Relaxed structures: Pa-3 MgTe2(100) on P4/mmm K2PtCl4(001)

1 cell of MgTe2(100) on 1 of K2PtCl4(001), with [010] along [100]; the film is strained by −1.0% and −1.0% in the plane and +0.8% along its normal. The learned potential PET-MAD placed the film on the substrate, for up to three pairs of terminations. DFT then relaxed up to 6 Å on each side of the interface, with the rest of the substrate held and the rest of the film rigid, and the same atoms of each slab alone.

The interface (20 Cl, 10 K, 14 Mg, 5 Pt and 28 Te atoms), relaxed in r2SCAN+rVV10:
77
Lattice="6.9727 0 0 0 6.9727 0 0 0 57.6" pbc="T T F"
K 0.008 3.487 6.561
Cl 1.641 1.631 8.3
Cl 5.329 1.626 8.278
Cl 1.64 5.339 8.304
Cl 5.329 5.336 8.289
Pt 6.971 6.97 8.322
K 3.49 0 10.271
K 6.97 3.489 10.367
Pt 0 0 12.351
Cl 1.636 1.636 12.351
Cl 5.336 1.636 12.351
Cl 1.636 5.336 12.351
Cl 5.336 5.336 12.351
K 3.486 0 14.376
K 0 3.486 14.376
Pt 0 0 16.4
Cl 1.636 1.636 16.4
Cl 5.336 1.636 16.4
Cl 1.636 5.336 16.4
Cl 5.336 5.336 16.4
K 3.486 0 18.424
K 0 3.486 18.424
Pt 0 0 20.449
Cl 1.636 1.636 20.449
Cl 5.336 1.636 20.449
Cl 1.636 5.336 20.449
Cl 5.336 5.336 20.449
K 3.499 6.956 22.418
K 6.964 3.505 22.514
Cl 1.647 1.614 24.352
Cl 5.38 1.675 24.501
Cl 1.614 5.309 24.516
Cl 5.316 5.344 24.451
Pt 0.003 6.97 24.464
K 3.483 0.077 26.155
Te 1.586 3.011 27.925
Te 6.566 6.455 27.903
Mg 6.011 2.125 29.015
Mg 2.083 5.555 29.168
Te 3.104 1.347 29.563
Te 5.016 4.838 29.591
Te 6.606 1.254 31.666
Te 1.47 4.706 31.751
Mg 2.348 2.016 32.414
Mg 5.739 5.529 32.399
Te 5.006 2.837 33.266
Te 3.098 6.326 33.267
Te 1.519 2.835 35.201
Te 6.588 6.329 35.2
Mg 5.796 2.045 36.008
Mg 2.311 5.531 36.014
Te 3.101 1.254 36.82
Te 5.007 4.74 36.813
Te 6.587 1.254 38.749
Te 1.518 4.74 38.753
Mg 2.309 2.046 39.56
Mg 5.792 5.535 39.556
Te 5.006 2.837 40.367
Te 3.098 6.326 40.369
Te 1.519 2.835 42.303
Te 6.588 6.329 42.302
Mg 5.796 2.045 43.11
Mg 2.311 5.531 43.116
Te 3.101 1.254 43.922
Te 5.007 4.74 43.915
Te 6.587 1.254 45.851
Te 1.518 4.74 45.855
Mg 2.266 2.072 46.707
Mg 5.841 5.56 46.703
Te 4.982 2.867 47.397
Te 3.127 6.354 47.398
Te 1.516 2.768 49.532
Te 6.595 6.254 49.526
Mg 5.651 2.016 50.002
Mg 2.457 5.507 50.003
Te 3.114 1.127 51.096
Te 4.995 4.613 51.09

The strained slab of Pa-3 MgTe2(100) alone (14 Mg and 28 Te atoms), relaxed in r2SCAN+rVV10:
42
Lattice="6.9727 0 0 0 6.9727 0 0 0 38.4" pbc="T T F"
Te 1.542 2.985 7.625
Te 6.571 6.471 7.625
Mg 5.97 2.106 8.73
Mg 2.143 5.591 8.732
Te 3.104 1.345 9.227
Te 5.009 4.832 9.228
Te 6.62 1.248 11.348
Te 1.493 4.735 11.352
Mg 2.357 2.041 12.051
Mg 5.755 5.527 12.052
Te 5.01 2.85 12.906
Te 3.103 6.34 12.907
Te 1.523 2.848 14.842
Te 6.592 6.342 14.841
Mg 5.8 2.058 15.649
Mg 2.316 5.544 15.654
Te 3.106 1.268 16.46
Te 5.011 4.754 16.453
Te 6.591 1.267 18.39
Te 1.522 4.753 18.393
Mg 2.313 2.06 19.2
Mg 5.797 5.549 19.197
Te 5.01 2.85 20.008
Te 3.103 6.34 20.009
Te 1.523 2.848 21.943
Te 6.592 6.342 21.942
Mg 5.8 2.058 22.75
Mg 2.316 5.544 22.756
Te 3.106 1.268 23.562
Te 5.011 4.754 23.555
Te 6.591 1.267 25.491
Te 1.522 4.753 25.495
Mg 2.27 2.085 26.347
Mg 5.845 5.574 26.343
Te 4.986 2.881 27.037
Te 3.131 6.367 27.038
Te 1.52 2.782 29.172
Te 6.599 6.267 29.166
Mg 5.656 2.029 29.642
Mg 2.462 5.52 29.644
Te 3.118 1.14 30.736
Te 4.999 4.626 30.73
